Relaxed structures: P63mc AlN(0001)A on P-3m1 SrMg2N2(0001)

4 cells of AlN(0001)A on 3 of SrMg2N2(0001), with [2-1-10] along [1-100]; the film is strained by +0.6% and +0.6% in the plane and −0.4% along its normal. The learned potential PET-MAD placed the film on the substrate, for up to three pairs of terminations. DFT then relaxed up to 6 Å on each side of the interface, with the rest of the substrate held and the rest of the film rigid, and the same atoms of each slab alone.

The interface (36 Al, 18 Mg, 54 N and 9 Sr atoms), relaxed in r2SCAN+rVV10:
117
Lattice="0 6.24 0 -5.404 -3.12 0 0 0 53.76" pbc="T T F"
Mg -3.603 -2.079 6.79
Mg -1.802 1.041 6.79
Mg -0.001 4.161 6.79
N -1.802 -1.041 7.374
N -3.603 2.079 7.374
N 0 2.079 7.374
Sr -5.395 -3.114 9.143
Sr -3.594 0.006 9.143
Sr -1.792 3.126 9.143
N -5.402 1.04 10.934
N -1.799 1.04 10.934
N -3.601 4.16 10.934
Mg -1.801 -1.04 11.484
Mg -3.603 2.08 11.484
Mg 0 2.08 11.484
Mg -3.603 -2.08 13.138
Mg -1.801 1.04 13.138
Mg 0 4.16 13.138
N -1.801 -1.04 13.699
N -3.603 2.08 13.699
N 0 2.08 13.699
Sr -3.603 0 15.478
Sr 0 0 15.478
Sr -1.801 3.12 15.478
N -3.603 -2.08 17.257
N -1.801 1.04 17.257
N 0 4.16 17.257
Mg -1.801 -1.04 17.818
Mg -3.603 2.08 17.818
Mg 0 2.08 17.818
Mg -1.751 1.046 19.474
Mg -3.606 4.123 19.498
Mg -0.048 4.173 19.474
N -5.393 -1.022 20.029
N -1.817 -1.028 20.032
N -3.6 2.057 20.021
Sr -3.609 0.006 21.608
Sr -1.875 2.988 21.939
Sr -5.325 2.989 21.971
N -3.617 -1.942 23.231
N -0.309 4.131 23.734
N -1.437 0.998 23.792
Mg -2.039 -0.986 23.965
Mg -5.175 -0.916 23.965
Mg -3.516 2.644 25.192
Al -0.574 4.135 25.642
Al -1.045 0.899 25.682
N -5.338 -0.675 26.223
N -5.345 2.63 26.249
N -2.426 4.178 26.176
Al -3.5 -0.61 26.342
N -2.734 1.007 26.36
Al -5.295 2.548 28.085
Al -2.529 4 28.083
Al -5.388 -0.637 28.169
Al -2.625 1.026 28.191
N -3.522 -0.642 28.609
N -0.773 4.076 28.732
N -0.834 0.948 28.765
N -3.515 2.554 28.762
Al -3.513 -0.62 30.588
Al -0.809 0.947 30.637
Al -3.517 2.523 30.631
Al -0.805 4.077 30.619
N -5.313 -0.608 31.2
N -2.611 0.952 31.2
N -5.313 2.512 31.2
N -2.611 4.072 31.2
Al -5.313 -0.608 33.099
Al -2.611 0.952 33.099
Al -5.313 2.512 33.099
Al -2.611 4.072 33.099
N -3.511 -0.609 33.677
N -0.809 0.951 33.677
N -3.511 2.511 33.677
N -0.809 4.071 33.677
Al -3.511 -0.608 35.576
Al -0.809 0.952 35.576
Al -3.511 2.512 35.576
Al -0.809 4.072 35.576
N -5.313 -0.608 36.154
N -2.611 0.952 36.154
N -5.313 2.512 36.154
N -2.611 4.072 36.154
Al -5.313 -0.608 38.054
Al -2.611 0.952 38.054
Al -5.313 2.512 38.054
Al -2.611 4.072 38.054
N -3.511 -0.609 38.632
N -0.809 0.951 38.632
N -3.511 2.511 38.632
N -0.809 4.071 38.632
Al -3.511 -0.608 40.531
Al -0.809 0.952 40.531
Al -3.511 2.512 40.531
Al -0.809 4.072 40.531
N -5.313 -0.608 41.109
N -2.611 0.952 41.109
N -5.313 2.512 41.109
N -2.611 4.072 41.109
Al -5.327 -0.601 42.986
Al -2.608 0.947 42.995
Al -5.303 2.472 42.984
Al -2.589 4.069 42.993
N -3.522 -0.622 43.471
N -0.788 0.921 43.478
N -0.818 4.072 43.609
N -3.505 2.522 43.696
Al -0.77 1.023 45.339
Al -3.622 -0.569 45.356
Al -0.789 3.988 45.437
Al -3.524 2.515 45.659
N -5.33 -0.612 45.864
N -2.57 0.9 45.941
N -2.515 4.242 46.141
N -0.059 5.613 46.166
Al -1.772 -0.527 47.017

The strained slab of P63mc AlN(0001)A alone (36 Al and 36 N atoms), relaxed in r2SCAN+rVV10:
72
Lattice="0 6.24 0 -5.404 -3.12 0 0 0 34.56" pbc="T T F"
Al -3.475 -0.619 6.782
Al -0.835 0.908 6.78
Al -0.836 4.097 6.781
N -5.318 -0.618 6.987
N -2.593 0.902 7.01
N -5.364 2.502 7.01
N -2.594 4.1 7.011
Al -2.639 0.983 8.861
Al -5.271 2.502 8.861
Al -2.639 4.021 8.86
Al -5.318 -0.618 8.978
N -3.518 -0.618 9.468
N -0.814 0.944 9.469
N -3.517 2.502 9.524
N -0.814 4.06 9.468
Al -3.511 -0.618 11.374
Al -0.816 0.938 11.374
Al -3.516 2.502 11.389
Al -0.817 4.066 11.374
N -5.317 -0.618 11.963
N -2.615 0.942 11.963
N -5.317 2.502 11.963
N -2.615 4.062 11.963
Al -5.317 -0.619 13.862
Al -2.615 0.941 13.862
Al -5.317 2.501 13.862
Al -2.615 4.061 13.862
N -3.515 -0.619 14.44
N -0.813 0.941 14.44
N -3.515 2.501 14.44
N -0.813 4.061 14.44
Al -3.515 -0.618 16.339
Al -0.814 0.942 16.339
Al -3.515 2.502 16.339
Al -0.814 4.062 16.339
N -5.317 -0.618 16.917
N -2.615 0.942 16.917
N -5.317 2.502 16.917
N -2.615 4.062 16.917
Al -5.317 -0.619 18.817
Al -2.615 0.941 18.817
Al -5.317 2.501 18.817
Al -2.615 4.061 18.817
N -3.515 -0.619 19.395
N -0.813 0.941 19.395
N -3.515 2.501 19.395
N -0.813 4.061 19.395
Al -3.515 -0.618 21.294
Al -0.814 0.942 21.294
Al -3.515 2.502 21.294
Al -0.814 4.062 21.294
N -5.317 -0.618 21.872
N -2.615 0.942 21.872
N -5.317 2.502 21.872
N -2.615 4.062 21.872
Al -5.331 -0.612 23.749
Al -5.307 2.461 23.747
Al -2.612 0.937 23.759
Al -2.593 4.059 23.756
N -3.526 -0.632 24.234
N -0.792 0.91 24.241
N -0.822 4.061 24.372
N -3.509 2.512 24.459
Al -3.626 -0.58 26.119
Al -0.774 1.013 26.102
Al -0.793 3.978 26.199
Al -3.528 2.505 26.422
N -5.334 -0.622 26.627
N -2.574 0.89 26.704
N -2.519 4.232 26.904
N -0.063 5.602 26.929
Al -1.776 -0.537 27.779
